Relaxed structures: Cmcm InPO4(011) on P-4m2 Si3Ge(110) [diamond structure (100)]

1 cell of InPO4(011) on 2 of Si3Ge(110), with [100] along [001]; the film is strained by +4.7% and +3.1% in the plane and −2.7% along its normal. The learned potential PET-MAD placed the film on the substrate, for up to three pairs of terminations. DFT then relaxed up to 6 Å on each side of the interface, with the rest of the substrate held and the rest of the film rigid, and the same atoms of each slab alone.

The interface (18 Ge, 8 H, 14 In, 56 O, 14 P and 54 Si atoms), relaxed in r2SCAN+rVV10:
164
Lattice="0 5.496 0 -10.9406 0 0 0 0 57.6" pbc="T T F"
H -7.76 0.549 6.98
H -2.29 0.549 6.98
H -6.041 2.248 6.974
H -0.571 2.248 6.974
Si -6.902 1.404 7.847
Si -1.432 1.404 7.847
H -10.165 4.768 8.226
H -4.695 4.768 8.226
H -8.977 3.562 8.36
H -3.507 3.562 8.36
Ge -5.541 0.074 9.209
Ge -0.071 0.074 9.209
Si -8.165 2.713 9.267
Si -2.695 2.713 9.267
Si -9.592 1.402 10.581
Si -4.122 1.402 10.581
Si -6.815 4.102 10.581
Si -1.345 4.102 10.581
Ge -8.211 5.493 11.945
Ge -2.741 5.493 11.945
Si -10.934 2.755 11.961
Si -5.463 2.755 11.961
Si -6.842 1.408 13.316
Si -1.372 1.408 13.316
Si -9.567 4.09 13.325
Si -4.097 4.09 13.325
Ge -5.47 0 14.689
Ge 0 0 14.689
Si -8.205 2.748 14.689
Si -2.735 2.748 14.689
Si -9.573 1.401 16.057
Si -4.103 1.401 16.057
Si -6.838 4.095 16.057
Si -1.368 4.095 16.057
Ge -8.205 0 17.424
Ge -2.735 0 17.424
Si -5.47 2.748 17.424
Si 0 2.748 17.424
Si -6.838 1.401 18.792
Si -1.368 1.401 18.792
Si -9.573 4.095 18.792
Si -4.103 4.095 18.792
Ge -5.47 0 20.159
Ge 0 0 20.159
Si -8.205 2.748 20.159
Si -2.735 2.748 20.159
Si -9.573 1.401 21.527
Si -4.103 1.401 21.527
Si -6.838 4.095 21.527
Si -1.368 4.095 21.527
Ge -8.205 0 22.894
Ge -2.735 0 22.894
Si -5.47 2.748 22.894
Si 0 2.748 22.894
Si -6.838 1.401 24.262
Si -1.368 1.401 24.262
Si -9.573 4.095 24.262
Si -4.103 4.095 24.262
Ge -5.47 0 25.63
Ge 0 0 25.63
Si -8.205 2.748 25.63
Si -2.735 2.748 25.63
Si -9.552 1.393 27.03
Si -4.142 1.42 26.991
Si -1.308 4.039 26.962
Si -6.886 4.148 27.024
Ge -2.729 5.429 28.196
Si -10.905 2.732 28.405
Si -5.522 2.82 28.369
Ge -8.215 0.034 28.513
Si -1.411 1.282 29.588
Si -4.053 4.123 29.674
Si -6.777 1.492 29.882
Si -9.676 4.145 29.884
Si -2.969 2.411 30.908
Ge -4.872 0.461 31.025
Ge -0.18 0.093 31.227
Si -7.96 3.123 31.229
Si -1.455 3.749 32.144
Si -6.373 4.644 32.327
O -8.63 2.477 32.786
O -0.161 2.874 32.879
O -9.511 4.793 33.315
O -5.674 3.454 33.364
P -9.772 3.34 33.548
In -7.8 0.51 33.997
In -2.572 3.925 34.445
P -5.644 3.282 34.927
O -9.718 2.933 34.999
O -6.361 1.958 35.274
O -4.217 3.144 35.414
O -6.313 4.531 35.513
O -3.405 0.4 35.742
O -8.923 0.478 35.728
O -1.465 2.078 35.676
O -1.098 5.011 35.712
P -1.967 0.724 36.237
In -10.865 3.363 36.7
In -5.442 0.576 36.753
P -8.754 0.572 37.229
O -7.324 0.598 37.736
O -1.823 0.721 37.747
O -9.479 1.877 37.755
O -9.474 4.772 37.803
O -4.557 2.031 38.132
O -4.536 4.621 38.145
O -6.708 3.339 38.303
O -1.274 3.386 38.274
P -5.251 3.331 38.712
In -3.156 0.584 39.249
In -8.625 3.334 39.248
P -1.064 3.339 39.786
O -10.543 3.333 40.19
O -4.987 3.324 40.212
O -1.742 2.032 40.347
O -1.775 4.628 40.358
O -7.734 1.886 40.654
O -7.71 4.788 40.655
O -9.876 0.601 40.814
O -4.488 0.596 40.796
P -8.415 0.583 41.222
In -0.849 0.586 41.757
In -6.32 3.332 41.758
P -4.228 0.591 42.296
O -8.15 0.576 42.722
O -2.766 0.586 42.699
O -4.939 1.88 42.868
O -4.905 4.78 42.857
O -10.873 2.04 43.164
O -10.898 4.634 43.163
O -7.652 3.344 43.306
O -2.099 3.349 43.324
P -0.638 3.331 43.731
In -9.484 0.584 44.268
In -4.012 3.334 44.267
P -7.392 3.339 44.806
O -5.928 3.342 45.204
O -0.373 3.324 45.232
O -8.077 2.038 45.401
O -8.083 4.635 45.405
O -3.16 1.87 45.631
O -3.162 4.803 45.636
O -10.841 0.582 45.782
O -5.328 0.591 45.919
P -3.85 0.589 46.249
In -1.807 3.338 46.689
In -7.194 0.59 46.927
P -10.605 0.587 47.278
O -3.53 0.591 47.725
O -9.169 0.591 47.755
O -0.39 1.865 47.837
O -0.385 4.801 47.837
O -3.029 3.334 48.261
O -6.424 2.019 48.473
O -6.425 4.656 48.469
O -8.571 3.339 48.824
In -10.566 3.334 49.16
P -7.026 3.339 49.193
In -4.74 0.599 49.397
P -2.919 3.341 49.799
O -1.392 3.349 50.225
O -3.598 2.076 50.34
O -3.605 4.606 50.331
O -6.708 3.338 50.628

The strained slab of Cmcm InPO4(011) alone (14 In, 56 O and 14 P atoms), relaxed in r2SCAN+rVV10:
84
Lattice="0 5.496 0 -10.9406 0 0 0 0 32" pbc="T T F"
O -9.701 2.999 6.906
O -0.994 3.95 7.619
O -9.875 5.439 7.634
P -10.398 4.022 7.816
O -6.921 2.651 8.081
In -8.794 1.675 8.247
O -4.449 3.261 8.295
In -2.593 3.797 8.906
P -5.845 3.205 9.039
O -10.002 3.392 9.249
O -6.195 4.623 9.526
O -3.454 0.24 10.036
O -1.679 2.117 10.014
O -8.948 0.713 10.08
O -1.144 5.067 10.073
O -5.713 2.281 10.234
P -2.082 0.717 10.578
In -5.541 0.427 11.048
In -10.888 3.519 11.112
P -8.795 0.699 11.584
O -7.377 0.676 12.097
O -1.925 0.759 12.08
O -9.527 2.002 12.135
O -9.52 4.897 12.139
O -4.561 4.639 12.505
O -4.587 2.049 12.586
O -6.758 3.435 12.713
O -1.312 3.418 12.656
P -5.292 3.362 13.1
In -3.197 0.615 13.637
In -8.667 3.365 13.636
P -1.105 3.37 14.174
O -10.584 3.364 14.578
O -5.028 3.355 14.6
O -1.783 2.062 14.735
O -1.816 4.658 14.746
O -7.775 1.917 15.042
O -7.751 4.819 15.043
O -9.917 0.632 15.202
O -4.529 0.627 15.184
P -8.456 0.614 15.61
In -0.89 0.617 16.145
In -6.361 3.363 16.146
P -4.269 0.622 16.684
O -8.191 0.607 17.11
O -2.807 0.616 17.087
O -4.947 4.811 17.245
O -4.98 1.911 17.256
O -10.915 2.071 17.552
O -10.939 4.665 17.551
O -7.693 3.375 17.694
O -2.14 3.38 17.712
P -0.679 3.362 18.119
In -9.525 0.615 18.656
In -4.054 3.365 18.655
P -7.433 3.37 19.194
O -5.969 3.373 19.591
O -0.415 3.355 19.619
O -8.118 2.069 19.788
O -8.124 4.666 19.793
O -3.201 1.901 20.019
O -3.203 4.833 20.024
O -10.882 0.613 20.17
O -5.369 0.622 20.306
P -3.891 0.62 20.637
In -1.848 3.369 21.077
In -7.235 0.62 21.315
P -10.646 0.617 21.666
O -9.21 0.622 22.143
O -3.571 0.621 22.113
O -0.431 1.896 22.225
O -0.426 4.832 22.225
O -3.07 3.365 22.649
O -6.465 2.05 22.861
O -6.466 4.687 22.857
O -8.612 3.37 23.212
In -10.607 3.365 23.549
P -7.067 3.37 23.581
In -4.781 0.63 23.785
P -2.96 3.372 24.187
O -1.433 3.38 24.613
O -3.639 2.107 24.728
O -3.646 4.637 24.719
O -6.75 3.369 25.016
